Relaxed point defects in CdAl4As4S (R3m)

Each is one defect in a periodic cell, named by the atoms that it adds and removes. Nearby atoms may have rearranged, and its site needn't be the most stable one. Unless it was free, the lattice is the bulk crystal's, which may come from another functional.

Cd in place of one S atom (Al28As28Cd8S6, charge -2), relaxed in r2SCAN:
70
Lattice="-8.0586 -6.9789 0 2.0146 -10.4684 0 0 -2.3263 16.5496" pbc="T T T"
Cd -2.103 -3.241 0.049
Cd -5.933 -10.61 0.067
Cd -1.986 -10.495 0.095
Cd -3.752 -6.901 0.079
S -3.939 -11.85 1.1
S 0.227 -11.384 1.106
S -5.731 -8.298 1.128
S -1.732 -8.144 1.119
S -4.079 -4.55 1.059
S -0.114 -4.422 1.136
Cd 1.241 -8.294 1.254
Al -4.012 -11.687 3.347
Al 0.038 -11.609 3.345
Al -4.035 -4.653 3.306
Al -5.995 -8.178 3.364
Al -1.973 -8.186 3.365
Al -0.007 -4.647 3.358
Al -6.142 -15.182 3.634
As -2.019 -5.838 4.13
As -6.048 -12.78 4.216
As -1.971 -12.813 4.15
As -3.995 -9.359 4.177
As -6.023 -5.848 4.174
As 0.03 -2.328 4.174
As -0.078 -9.391 4.391
Al -4.038 -16.306 6.616
Al -6.063 -12.782 6.644
Al -2.011 -12.806 6.608
Al -4.036 -9.337 6.635
Al -2.034 -5.833 6.584
Al 0 -2.324 6.623
Al -0.078 -9.365 6.779
As -4.028 -13.968 7.404
As -4.035 -6.997 7.413
As -0.027 -6.991 7.427
As -2.007 -3.51 7.406
As -6.049 -17.467 7.466
As -6.054 -10.473 7.469
As -2.079 -10.528 7.542
Al -6.064 -17.475 9.918
Al -4.035 -13.95 9.867
Al -6.068 -10.482 9.921
Al -4.071 -6.97 9.862
Al -0.049 -6.982 9.873
Al -2.026 -3.503 9.869
Al -2.072 -10.495 9.983
As -6.057 -15.113 10.599
As -2.022 -15.116 10.679
As -0.026 -11.667 10.708
As -6.047 -8.159 10.69
As -2.078 -8.129 10.668
As -0.022 -4.681 10.698
As -4.072 -11.661 10.773
Al -6.08 -15.138 13.044
Al -2.117 -8.117 13.13
Al -2.052 -15.111 13.16
Al -4.076 -11.65 13.248
Al -0.031 -11.667 13.183
Al -6.101 -8.155 13.154
Al -0.046 -4.676 13.171
As -0.093 -9.293 13.707
As -4.062 -16.283 13.843
As -0.034 -2.382 13.92
As -6.093 -12.847 13.985
As -2.044 -12.809 14.015
As -4.07 -9.31 14.008
As -2.064 -5.812 13.983
Cd 0.754 -8.658 16.065
Cd -4.574 -16.667 16.403
Cd -7.258 -8.956 16.42

Cd in place of one S atom (Al28As28Cd8S6, charge -1, atomic moments summing to 0.4 μB), loosely relaxed in r2SCAN:
70
Lattice="-8.0586 -6.9789 0 2.0146 -10.4684 0 0 -2.3263 16.5496" pbc="T T T"
Cd -3.754 -6.911 0.046
Cd -7.767 -6.819 0.047
Cd -2.226 -3.39 0.022
Cd -5.956 -10.445 0.076
Cd -1.964 -10.438 0.073
S -4.259 -4.588 1.045
S -3.958 -11.692 1.104
S 0.114 -11.557 1.112
S -5.822 -8.135 1.114
S -1.662 -8.096 1.112
S -0.112 -4.387 1.124
Cd 1.147 -8.096 1.231
Al -4.07 -4.673 3.304
Al -4.015 -11.674 3.358
Al 0.023 -11.664 3.37
Al -6.003 -8.181 3.374
Al -1.962 -8.188 3.366
Al 0.001 -4.666 3.354
Al -6.114 -15.227 3.608
As -2.026 -5.838 4.109
As -6.04 -12.811 4.191
As -1.991 -12.839 4.15
As -3.991 -9.351 4.168
As -6.025 -5.871 4.197
As 0.037 -2.35 4.181
As -0.063 -9.417 4.355
Al -4.031 -16.309 6.641
Al -6.047 -12.792 6.635
Al -2.004 -12.821 6.611
Al -4.021 -9.335 6.637
Al -2.027 -5.832 6.578
Al 0.012 -2.338 6.635
Al -0.052 -9.365 6.76
As -4.017 -13.972 7.41
As -4.023 -6.999 7.416
As -0.013 -6.991 7.418
As -1.998 -3.518 7.414
As -6.038 -17.478 7.468
As -6.035 -10.482 7.463
As -2.055 -10.533 7.52
Al -6.043 -17.485 9.92
Al -4.009 -13.957 9.866
Al -6.045 -10.49 9.921
Al -4.053 -6.981 9.868
Al -0.024 -6.982 9.873
Al -2.006 -3.514 9.878
Al -2.044 -10.504 9.967
As -6.029 -15.12 10.591
As -2.004 -15.129 10.685
As 0 -11.677 10.714
As -6.03 -8.17 10.709
As -2.05 -8.141 10.654
As 0.002 -4.68 10.719
As -4.046 -11.668 10.763
Al -6.028 -15.164 13.026
Al -2.079 -8.133 13.106
Al -2.017 -15.131 13.163
Al -4.031 -11.671 13.235
Al 0.007 -11.691 13.188
Al -6.044 -8.171 13.174
Al -0.005 -4.686 13.198
As -0.049 -9.309 13.681
As -4.018 -16.311 13.883
As -6.052 -12.871 13.994
As -2.005 -12.827 14.012
As -4.02 -9.335 13.996
As -2.03 -5.837 13.972
As 0.021 -2.371 13.975
Cd 0.747 -8.491 15.966
Cd -4.63 -16.398 16.443

Cd in place of one As atom (Al28As27Cd8S7, charge +1), relaxed in r2SCAN:
70
Lattice="-8.0586 -6.9789 0 2.0146 -10.4684 0 0 -2.3263 16.5496" pbc="T T T"
Cd -4.111 -13.845 0.029
Cd -2.142 -10.431 0.019
Cd -6.516 -10.228 0.015
Cd 1.935 -10.365 0.074
Cd -2.17 -3.463 0.07
S -4.259 -11.488 1.004
S -6.093 -15.035 1.119
S -0.081 -11.586 1.084
S -2.043 -8.107 1.089
S -6.106 -8.015 1.144
S -4.16 -4.661 1.092
S -0.185 -4.672 1.159
Al -4.101 -11.589 3.295
Al -6.081 -15.085 3.385
Al -0.042 -11.605 3.359
Al -6.087 -8.114 3.405
Al -2.053 -8.116 3.367
Al -4.08 -4.643 3.363
Al -0.065 -4.644 3.416
As -2.059 -12.773 4.104
As -0.025 -9.279 4.148
As -4.065 -16.264 4.17
As -6.075 -12.765 4.158
As -4.06 -9.292 4.154
As -2.068 -5.807 4.19
As -0.041 -2.314 4.158
Al -4.018 -16.298 6.617
Al -6.035 -12.791 6.622
Al -1.991 -12.798 6.587
Al -4.031 -9.322 6.625
Al 0.018 -9.287 6.61
Al -2.015 -5.826 6.648
Al 0.003 -2.346 6.618
As -6.029 -17.469 7.392
As -3.996 -13.969 7.368
As -1.978 -10.473 7.378
As -4.019 -7.001 7.435
As -6.041 -10.485 7.459
As 0.021 -6.971 7.456
As -1.988 -3.505 7.465
Al -5.983 -17.509 9.833
Al -3.934 -13.997 9.802
Al -1.92 -10.479 9.819
Al -6.005 -10.499 9.927
Al -3.989 -7.014 9.888
Al 0.04 -6.995 9.925
Al -1.941 -3.521 9.95
As -5.955 -15.171 10.567
As -3.925 -11.668 10.559
As -1.951 -15.158 10.699
As 0.073 -11.642 10.7
As -5.99 -8.176 10.709
As -1.968 -8.182 10.69
As 0.098 -4.713 10.887
Al -5.81 -15.337 12.961
Al -3.719 -11.768 12.952
Al -1.99 -8.221 13.144
Al -1.974 -15.134 13.152
Al 0.123 -11.529 13.156
Al -5.947 -8.235 13.161
Al -0.231 -4.561 13.405
Cd -5.955 -12.827 13.908
As -3.996 -9.502 13.939
As -3.912 -16.372 13.995
As -1.821 -12.807 13.984
As 0.128 -9.171 13.955
As -2.114 -5.934 14.039
As 0.049 -2.239 14.043
Cd -4.065 -9.308 16.529
Cd -0.034 -9.269 16.541

Cd in place of one As atom (Al28As27Cd8S7, charge +3), relaxed in r2SCAN:
70
Lattice="-8.0586 -6.9789 0 2.0146 -10.4684 0 0 -2.3263 16.5496" pbc="T T T"
Cd -4.052 -14.024 0.025
Cd 1.96 -10.47 0.034
Cd -1.999 -10.416 0.024
Cd -3.968 -6.95 0.028
Cd 0.028 -7.02 0.038
Cd -2.067 -3.441 0.032
Cd -6.045 -10.465 0.728
S -6.046 -15.139 1.105
S -3.952 -11.69 1.094
S -0.02 -11.621 1.097
S -2.006 -8.13 1.1
S -6.034 -8.044 1.096
S -0.089 -4.691 1.097
S -4.034 -4.648 1.097
Al -6.057 -15.117 3.383
Al -4.004 -11.65 3.399
Al 0.001 -11.623 3.377
Al -6.045 -8.105 3.399
Al -2.021 -8.148 3.379
Al -4.035 -4.652 3.374
Al -0.037 -4.666 3.399
As -6.046 -12.79 4.137
As -4.033 -9.313 4.138
As -0.003 -9.306 4.149
As 0.007 -2.327 4.132
As -4.032 -16.263 4.159
As -1.99 -12.806 4.157
As -2.033 -5.83 4.158
Al -4.028 -16.284 6.613
Al -6.048 -12.796 6.602
Al -2.01 -12.801 6.613
Al -4.033 -9.305 6.602
Al -0.007 -9.308 6.604
Al -2.024 -5.823 6.613
Al 0.001 -2.327 6.596
As -6.044 -17.451 7.392
As -4.026 -13.959 7.398
As -6.041 -10.474 7.393
As -2.015 -10.478 7.403
As -4.029 -6.986 7.406
As 0.003 -6.984 7.397
As -2.001 -3.497 7.407
Al -6.046 -17.499 9.826
Al -3.987 -13.989 9.828
Al -6.041 -10.416 9.827
Al -1.971 -10.448 9.839
Al -4.029 -6.98 9.843
Al -0.044 -7.007 9.83
Al -2.057 -3.457 9.844
As -6.04 -15.128 10.638
As -4.028 -11.64 10.64
As -1.996 -15.137 10.682
As 0.011 -11.629 10.704
As -6.034 -8.128 10.677
As -2.027 -8.15 10.683
As 0.016 -4.659 10.652
Cd -6.05 -12.788 12.687
Al -6.052 -15.531 13.05
Al -3.656 -11.427 13.046
Al -2.044 -15.124 13.122
Al -6.019 -8.155 13.11
Al -2.019 -8.131 13.12
Al -0.388 -4.433 13.056
Al 0.028 -11.616 13.159
As -4.005 -16.313 13.989
As -1.959 -12.82 13.987
As -4.026 -9.266 13.991
As -0.045 -9.297 14.003
As -2.076 -5.851 13.996
As 0.041 -2.267 13.998

Cd in place of one As atom (Al28As27Cd8S7, charge -1), loosely relaxed in r2SCAN:
70
Lattice="-8.0586 -6.9789 0 2.0146 -10.4684 0 0 -2.3263 16.5496" pbc="T T T"
Cd -5.956 -10.371 0.177
S -6.042 -15.127 1.082
S 0.009 -11.633 1.086
S -1.98 -8.11 1.076
S -4.033 -4.667 1.07
S -3.948 -11.668 1.186
S -6.041 -8.01 1.223
S -0.006 -4.643 1.172
Al -6.05 -15.106 3.345
Al 0.007 -11.625 3.344
Al -2.02 -8.131 3.342
Al -4.043 -4.651 3.333
Al -4.012 -11.634 3.416
Al -6.052 -8.096 3.442
Al -0.031 -4.652 3.402
As 0.002 -9.299 4.138
As -4.033 -16.243 4.194
As -6.05 -12.79 4.166
As -1.987 -12.801 4.156
As -4.023 -9.294 4.176
As -2.043 -5.82 4.175
As -0.003 -2.321 4.18
Al -4.039 -16.265 6.637
Al -6.066 -12.792 6.622
Al -2.014 -12.785 6.598
Al -4.038 -9.301 6.635
Al -0.011 -9.3 6.601
Al -2.052 -5.813 6.629
Al -0.015 -2.331 6.631
As -6.05 -17.45 7.408
As -4.024 -13.939 7.39
As -6.049 -10.474 7.446
As -2.011 -10.467 7.418
As -0.024 -6.981 7.411
As -2.037 -3.482 7.419
As -4.047 -6.98 7.453
Al -4.025 -13.945 9.831
Al -6.045 -17.459 9.866
Al -6.073 -10.492 9.922
Al -2.023 -10.463 9.881
Al -4.05 -6.975 9.918
Al -0.039 -6.963 9.875
Al -2.058 -3.464 9.876
As -6.041 -15.115 10.568
As -2.035 -15.11 10.701
As -4.019 -11.653 10.671
As 0.004 -11.606 10.692
As -6.051 -8.16 10.701
As -2.03 -8.151 10.696
As -0.075 -4.641 10.65
Al -5.857 -14.941 12.988
Al -3.92 -11.981 13.131
Al -0.205 -4.738 13.115
Al -2.047 -15.133 13.185
Al 0.121 -11.499 13.168
Al -6.021 -8.23 13.176
Al -2.052 -8.232 13.172
As -4.049 -16.323 13.934
As -4.059 -9.543 13.919
As 0.128 -9.119 13.917
As -0.007 -2.363 13.926
As -1.815 -12.797 13.97
As -2.175 -5.921 13.97
Cd -6.201 -12.649 14.154
Cd -4.042 -16.253 16.52
Cd -2.04 -12.776 16.543
Cd -8.039 -9.338 16.506
Cd -4.045 -9.344 16.5
Cd 0.05 -9.231 16.507
Cd -1.975 -5.825 16.543

Cd in place of one As atom (Al28As27Cd8S7, charge -3), relaxed in r2SCAN:
70
Lattice="-8.0586 -6.9789 0 2.0146 -10.4684 0 0 -2.3263 16.5496" pbc="T T T"
Cd -6.034 -10.547 0.035
Cd -4.04 -6.989 0.038
Cd 0.06 -6.934 0.039
Cd -4.104 -13.917 0.064
S -6.057 -15.254 0.995
S -3.907 -11.561 1
S -0.115 -4.578 0.983
S -0.007 -11.631 1.074
S -6.027 -8.205 1.091
S -1.982 -8.089 1.088
S -4.095 -4.66 1.093
Al -6.07 -15.115 3.344
Al 0.016 -4.636 3.323
Al -4.039 -11.633 3.35
Al -0.012 -11.632 3.375
Al -5.994 -8.218 3.395
Al -1.975 -8.042 3.389
Al -4.126 -4.666 3.396
Cd -6.047 -12.798 4.062
As -1.981 -12.813 4.121
As -3.921 -9.288 4.119
As -0.034 -9.339 4.114
As -6.084 -5.913 4.117
As -2.061 -5.723 4.119
As -0.013 -2.29 4.117
Al -6.042 -12.799 6.515
Al -4.036 -16.276 6.57
Al -2.034 -12.812 6.572
Al -4.038 -9.315 6.57
Al -0.011 -9.285 6.568
Al -2.001 -5.815 6.571
Al 0.023 -2.336 6.568
As -6.045 -17.448 7.399
As -4.023 -13.97 7.446
As -6.033 -10.467 7.446
As -2.013 -10.481 7.408
As -4.021 -6.982 7.406
As -0.005 -6.983 7.443
As -2.003 -3.486 7.407
Al -6.038 -17.432 9.85
Al -4.01 -13.97 9.866
Al -2.02 -10.474 9.858
Al -6.042 -10.438 9.868
Al -4.028 -6.975 9.862
Al -0.028 -7 9.865
Al -2.005 -3.491 9.858
As -6.038 -15.118 10.692
As -1.995 -15.123 10.702
As -4.028 -11.636 10.69
As 0.017 -11.627 10.667
As -2.028 -8.161 10.713
As -6.037 -8.121 10.711
As 0.013 -4.665 10.676
Al 0.014 -11.615 13.128
Al 0.003 -4.665 13.133
Al -6.045 -15.121 13.156
Al -2.02 -15.121 13.154
Al -4.035 -11.626 13.154
Al -2.027 -8.156 13.173
Al -6.039 -8.119 13.172
As -1.989 -12.778 13.902
As -2.021 -5.819 13.923
As 0.01 -2.343 13.908
As -4.026 -16.271 13.989
As -6.038 -12.8 13.962
As -4.034 -9.31 13.984
As 0.007 -9.305 13.966
Cd -1.95 -12.715 16.492
Cd -8.036 -9.399 16.5
Cd -2.128 -5.789 16.51

Cd in place of one As atom (Al28As27Cd8S7, charge +2, atomic moments summing to 0.4 μB), relaxed in r2SCAN:
70
Lattice="-8.0586 -6.9789 0 2.0146 -10.4684 0 0 -2.3263 16.5496" pbc="T T T"
Cd -4.079 -13.946 0.042
Cd -2.063 -10.428 0.029
Cd -4.027 -6.963 0.021
Cd -0.008 -6.983 0.044
Cd 1.963 -10.445 0.064
Cd -2.088 -3.456 0.056
Cd -6.21 -10.402 0.279
S -6.068 -15.103 1.112
S -4.091 -11.601 1.071
S -0.048 -11.607 1.093
S -6.064 -8.052 1.131
S -2.033 -8.123 1.1
S -0.126 -4.686 1.147
S -4.082 -4.65 1.096
Al -6.067 -15.105 3.388
Al -4.059 -11.618 3.369
Al -0.024 -11.614 3.373
Al -6.068 -8.118 3.409
Al -2.039 -8.131 3.38
Al -0.044 -4.651 3.42
Al -4.058 -4.646 3.373
As -2.028 -12.789 4.139
As -4.047 -16.267 4.166
As -6.063 -12.783 4.16
As -4.047 -9.3 4.155
As -0.015 -9.292 4.153
As -2.049 -5.816 4.176
As -0.021 -2.318 4.156
Al -4.022 -16.287 6.618
Al -6.04 -12.793 6.623
Al -2.007 -12.797 6.607
Al -4.03 -9.31 6.62
Al 0.004 -9.295 6.61
Al -2.021 -5.822 6.631
Al 0.001 -2.331 6.614
As -6.036 -17.453 7.394
As -4.013 -13.964 7.399
As -6.041 -10.474 7.425
As -1.995 -10.472 7.391
As -4.024 -6.989 7.424
As 0.009 -6.975 7.427
As -1.999 -3.497 7.431
Al -6.017 -17.484 9.831
Al -3.969 -13.981 9.835
Al -1.954 -10.467 9.829
Al -6.019 -10.453 9.873
Al -4.008 -6.989 9.868
Al -0.006 -6.999 9.876
Al -1.992 -3.485 9.888
As -6.006 -15.134 10.601
As -3.979 -11.643 10.583
As -1.972 -15.138 10.686
As 0.043 -11.631 10.697
As -1.998 -8.166 10.682
As -6.015 -8.145 10.683
As 0.06 -4.682 10.736
Al -5.963 -15.459 12.976
Al -3.72 -11.575 12.966
Al -2.007 -15.119 13.13
Al -5.987 -8.181 13.12
Al -2.008 -8.183 13.122
Al -0.348 -4.473 13.128
Al 0.07 -11.583 13.15
As -3.972 -16.317 13.995
Cd -5.98 -12.807 14.011
As -1.916 -12.8 13.983
As -4.022 -9.373 13.972
As 0.038 -9.238 13.995
As -2.083 -5.895 14.015
As 0.053 -2.264 14.023

Cd in place of one As atom (Al28As27Cd8S7, charge -2, atomic moments summing to 0.4 μB), relaxed in r2SCAN:
70
Lattice="-8.0586 -6.9789 0 2.0146 -10.4684 0 0 -2.3263 16.5496" pbc="T T T"
Cd -6.054 -10.534 0.023
Cd -4.043 -6.979 0.021
Cd 0.008 -6.936 0.001
S -6.053 -15.216 0.932
S -3.947 -11.598 1.019
S -0.124 -4.594 0.989
S -0.007 -11.613 1.083
S -6.034 -8.192 1.081
S -2.006 -8.112 1.085
S -4.085 -4.65 1.089
Al -5.998 -15.058 3.215
Al -3.969 -11.764 3.33
Al -0.084 -4.704 3.305
Al 0.047 -11.58 3.375
Al -6.015 -8.212 3.374
Al -2.025 -8.124 3.376
Al -4.105 -4.665 3.38
As -1.914 -12.81 4.139
As -3.991 -9.382 4.121
As 0.029 -9.248 4.107
As -6.088 -5.876 4.115
As -2.114 -5.807 4.136
As -0.004 -2.337 4.117
Cd -6.096 -12.755 4.16
Al -4.042 -16.263 6.58
Al -2.018 -12.8 6.597
Al -6.021 -12.744 6.634
Al -4.036 -9.319 6.584
Al 0.012 -9.264 6.574
Al -2.004 -5.816 6.591
Al 0.02 -2.337 6.578
As -6.043 -17.448 7.398
As -1.995 -10.463 7.4
As -4.028 -6.98 7.395
As -1.998 -3.488 7.412
As -4.007 -13.962 7.463
As -6.032 -10.428 7.493
As 0.006 -6.969 7.454
Al -6.039 -17.435 9.857
Al -4.006 -13.969 9.888
Al -2.018 -10.467 9.86
Al -6.04 -10.432 9.911
Al -4.031 -6.978 9.858
Al -0.024 -6.993 9.881
Al -1.999 -3.492 9.865
As -6.039 -15.118 10.688
As -1.988 -15.127 10.692
As -4.022 -11.634 10.695
As 0.014 -11.628 10.663
As -2.03 -8.155 10.706
As -6.036 -8.113 10.716
As 0.015 -4.663 10.687
Al -2.011 -15.117 13.142
Al 0.007 -11.619 13.126
Al 0.001 -4.664 13.143
Al -6.048 -15.118 13.151
Al -4.03 -11.627 13.16
Al -2.03 -8.151 13.167
Al -6.04 -8.123 13.171
As -4.02 -16.27 13.948
As -1.992 -12.786 13.915
As 0.002 -9.307 13.945
As -2.021 -5.817 13.926
As 0.006 -2.339 13.908
As -6.037 -12.799 13.961
As -4.033 -9.308 13.976
Cd -4.065 -16.249 16.541
Cd -1.975 -12.735 16.5
Cd -2.122 -5.772 16.506
Cd 0.014 -2.426 16.487

Cd in place of one Al atom (Al27As28Cd8S7, charge -1), relaxed in r2SCAN:
70
Lattice="-8.0586 -6.9789 0 2.0146 -10.4684 0 0 -2.3263 16.5496" pbc="T T T"
Cd -4.04 -13.947 0.004
Cd -4.033 -6.981 0.006
S -6.044 -15.165 1.055
S -3.989 -11.606 1.057
S -0.001 -11.631 1.098
S -6.04 -8.157 1.098
S -2.005 -8.127 1.097
S -4.042 -4.655 1.099
S -0.029 -4.632 1.057
Al -6.05 -15.114 3.331
Al -4.035 -11.63 3.332
Al 0.004 -4.651 3.332
Al -0.004 -11.628 3.375
Al -6.046 -8.139 3.373
Al -2.019 -8.134 3.373
Al -4.033 -4.651 3.374
As -6.04 -12.794 3.995
As -4.033 -16.282 4.159
As -2.015 -12.795 4.159
As -4.024 -9.309 4.159
As 0.002 -9.301 4.159
As -2.007 -5.808 4.161
As 0.004 -2.329 4.158
Al -4.025 -16.293 6.64
Cd -6.044 -12.797 6.62
Al -1.996 -12.833 6.641
Al -4.025 -9.292 6.641
Al -0.05 -9.306 6.639
Al -2.026 -5.813 6.643
Al 0.025 -2.287 6.64
As -6.064 -17.415 7.423
As -2.033 -10.51 7.427
As -4.024 -6.977 7.43
As -1.965 -3.481 7.426
As -3.911 -14.037 7.477
As -6.032 -10.335 7.473
As -0.119 -7.051 7.476
Al -6.045 -17.436 9.886
Al -4.005 -13.975 9.895
Al -2.023 -10.475 9.889
Al -6.042 -10.438 9.894
Al -4.029 -6.976 9.895
Al -0.029 -6.997 9.894
Al -2.003 -3.491 9.888
As -6.04 -15.117 10.699
As -1.988 -15.126 10.725
As -4.029 -11.64 10.699
As 0.008 -11.632 10.694
As -2.028 -8.16 10.728
As -6.041 -8.123 10.725
As 0.014 -4.661 10.694
Al -6.044 -15.118 13.16
Al -2.005 -15.121 13.177
Al -4.031 -11.63 13.161
Al 0.004 -11.625 13.156
Al -6.044 -8.127 13.179
Al -2.026 -8.149 13.181
Al 0.002 -4.655 13.153
As -2.002 -12.789 13.946
As 0.006 -2.333 13.945
As -4.022 -16.275 13.971
As -6.038 -12.796 13.956
As -4.033 -9.311 13.975
As 0.007 -9.305 13.958
As -2.006 -5.82 13.96
Cd -6.041 -12.805 16.539
Cd -1.984 -12.764 16.524
Cd 0.013 -9.297 16.542
Cd -2.046 -5.803 16.535
Cd 0.005 -2.364 16.522

Al in place of one S atom (Al29As28Cd7S6, charge +3), relaxed in r2SCAN:
70
Lattice="-8.0586 -6.9789 0 2.0146 -10.4684 0 0 -2.3263 16.5496" pbc="T T T"
S -0.001 -11.667 1.112
S -2.013 -8.245 1.106
S -6.062 -8.027 1.114
S -3.995 -4.688 1.115
S -4.214 -11.762 1.162
S 0.169 -4.746 1.171
Al -6.066 -13.099 1.67
Al -0.003 -11.615 3.396
Al -6.067 -8.115 3.389
Al -2.023 -8.118 3.381
Al -4.023 -4.619 3.392
Al -6.051 -15.117 3.509
Al -3.979 -11.561 3.473
Al -0.07 -4.575 3.476
As -4.011 -16.259 4.156
As -1.999 -12.778 4.184
As -6.048 -12.722 4.233
As -0.016 -9.29 4.154
As -4.036 -9.248 4.172
As -2.03 -5.807 4.18
As -0.005 -2.274 4.202
Al -4.044 -16.276 6.66
Al -2.016 -12.779 6.664
Al -4.028 -9.288 6.651
Al 0.005 -9.3 6.654
Al -2.03 -5.801 6.66
Al -0.017 -2.311 6.68
Al -6.052 -12.796 6.806
As -6.044 -17.437 7.444
As -4.014 -13.963 7.448
As -2.013 -10.457 7.419
As -6.041 -10.45 7.429
As -4.031 -6.973 7.429
As -0.019 -6.985 7.444
As -2.021 -3.486 7.437
Al -6.046 -17.447 9.911
Al -4.026 -13.965 9.921
Al -6.042 -10.47 9.9
Al -2.015 -10.466 9.885
Al -4.029 -6.983 9.898
Al -0.006 -6.99 9.915
Al -2.022 -3.495 9.9
As -6.04 -15.126 10.701
As -2.008 -15.138 10.699
As -4.019 -11.634 10.673
As -0.002 -11.639 10.673
As -2.012 -8.154 10.698
As -6.036 -8.148 10.678
As 0.003 -4.658 10.666
Al -6.047 -15.122 13.15
Al -1.997 -15.14 13.148
Al -4.029 -11.623 13.121
Al -0.028 -11.646 13.116
Al -6.018 -8.158 13.12
Al 0.007 -4.655 13.108
Al -2.025 -8.157 13.154
As -4.031 -16.306 13.905
As -6.036 -12.793 13.897
As -2.029 -12.819 13.915
As -4.02 -9.319 13.945
As 0.015 -9.331 13.92
As -1.981 -5.831 13.922
As 0 -2.314 13.869
Cd -3.944 -16.501 16.43
Cd -6.031 -12.56 16.42
Cd -0.039 -2.582 16.378
Cd -1.949 -12.84 16.455
Cd -0.033 -9.544 16.457
Cd -3.976 -9.332 16.502
Cd -2.087 -5.809 16.464

Al in place of one S atom (Al29As28Cd7S6, charge -1), relaxed in r2SCAN:
70
Lattice="-8.0586 -6.9789 0 2.0146 -10.4684 0 0 -2.3263 16.5496" pbc="T T T"
Cd -6.003 -10.61 0.037
Cd -4.014 -6.925 0.023
Cd -1.92 -3.191 0.024
Cd -2.083 -10.603 0.061
S -4.072 -11.977 1.063
S 0.214 -11.302 1.074
S -5.968 -8.26 1.099
S -2.142 -8.247 1.1
S -3.864 -4.577 1.089
S -0.073 -4.594 1.088
Al -6.347 -15.024 1.224
Al -4.026 -11.707 3.327
Al 0.054 -11.578 3.332
Al 0.011 -4.661 3.346
Al -6.007 -8.167 3.359
Al -2.018 -8.171 3.353
Al -3.983 -4.651 3.351
Al -6.008 -15.158 3.618
As -1.958 -12.79 4.128
As -6.034 -12.772 4.236
As -4.009 -9.372 4.153
As -5.949 -5.858 4.219
As -1.983 -5.843 4.152
As 0.025 -2.329 4.152
As -0.031 -9.324 4.273
Al -2.001 -12.794 6.603
Al -4.028 -9.338 6.62
Al -1.997 -5.829 6.611
Al 0.006 -2.324 6.615
Al -3.991 -16.305 6.654
Al -6.042 -12.775 6.665
Al -0.034 -9.327 6.693
As -6.035 -17.452 7.438
As -4.011 -13.962 7.427
As -3.993 -7.006 7.426
As 0.01 -6.989 7.449
As -2 -3.499 7.41
As -6.043 -10.462 7.462
As -2.033 -10.497 7.481
Al -6.065 -17.444 9.899
Al -4.033 -13.948 9.895
Al -6.054 -10.464 9.913
Al -2.051 -10.47 9.935
Al -4.033 -6.965 9.87
Al -0.023 -6.978 9.899
Al -2.019 -3.485 9.876
As -6.039 -8.132 10.65
As -6.051 -15.112 10.688
As -2.008 -15.11 10.686
As -4.05 -11.637 10.745
As -0.02 -11.638 10.7
As -2.046 -8.127 10.695
As -0.008 -4.659 10.696
Al -6.085 -8.105 13.094
Al -6.092 -15.103 13.162
Al -2.04 -15.08 13.158
Al -4.073 -11.615 13.218
Al -0.052 -11.598 13.175
Al -2.086 -8.094 13.157
Al -0.032 -4.646 13.161
As -4.046 -16.26 13.887
As -0.085 -9.257 13.867
As -0.024 -2.315 13.859
As -6.081 -12.789 13.987
As -2.048 -12.777 14
As -4.084 -9.268 13.967
As -2.047 -5.773 13.98
Cd -4.075 -16.866 16.418
Cd -0.096 -9.31 16.448
Cd -7.554 -8.993 16.367

Al in place of one S atom (Al29As28Cd7S6, charge -3), relaxed in r2SCAN:
70
Lattice="-8.0586 -6.9789 0 2.0146 -10.4684 0 0 -2.3263 16.5496" pbc="T T T"
Cd -6.041 -17.389 0.002
Cd -5.967 -10.704 0.043
Cd -1.834 -10.259 0.046
Cd -4.255 -6.949 0.041
Al -6.015 -15.144 1.013
S -0.041 -11.728 1.111
S -3.823 -11.524 1.116
S -6.073 -8.361 1.105
S -2.157 -7.992 1.116
S -3.981 -4.658 1.111
S -0.037 -4.608 1.117
Al -4.022 -11.619 3.348
Al -0.018 -11.63 3.35
Al -6.049 -8.15 3.338
Al -2.029 -8.132 3.349
Al -6.049 -15.118 3.403
Al -4.037 -4.667 3.35
Al 0.009 -4.643 3.353
As -6.032 -12.758 4.206
As -2.019 -12.81 4.174
As -4.028 -9.302 4.191
As -0.037 -9.323 4.203
As -6.018 -5.842 4.207
As -2.002 -5.809 4.174
As -0.003 -2.316 4.174
Al -4.006 -16.301 6.624
Al -6.041 -12.762 6.624
Al -2.023 -12.805 6.617
Al -4.032 -9.304 6.632
Al -0.044 -9.331 6.622
Al -2.006 -5.818 6.615
Al 0.006 -2.314 6.616
As -6.045 -17.443 7.432
As -4.028 -13.965 7.44
As 0.01 -6.994 7.419
As -1.999 -3.489 7.418
As -6.04 -10.453 7.471
As -2.037 -10.495 7.472
As -4.009 -6.981 7.455
Al -6.046 -17.448 9.889
Al -4.025 -13.954 9.896
Al -6.045 -10.457 9.92
Al -2.035 -10.482 9.921
Al -4.037 -6.966 9.897
Al -0.006 -7 9.87
Al -1.99 -3.481 9.87
As -6.036 -15.123 10.682
As -1.979 -15.097 10.672
As -4.038 -11.642 10.741
As 0.003 -11.636 10.688
As -6.039 -8.134 10.707
As -2.034 -8.142 10.678
As 0.011 -4.686 10.674
Al -2.006 -15.097 13.145
Al -2.035 -8.149 13.144
Al 0.008 -4.67 13.147
Al -6.04 -15.142 13.16
Al -4.034 -11.638 13.226
Al 0.016 -11.621 13.166
Al -6.069 -8.131 13.185
As -3.98 -16.258 13.886
As -0.032 -9.285 13.873
As -2.013 -5.824 13.928
As -0.001 -2.38 13.893
As -6.04 -12.827 13.981
As -1.988 -12.781 13.983
As -4.046 -9.303 13.975
Cd -4.133 -16.251 16.545
Cd 0.096 -9.39 16.521
Cd -2.023 -5.852 16.527
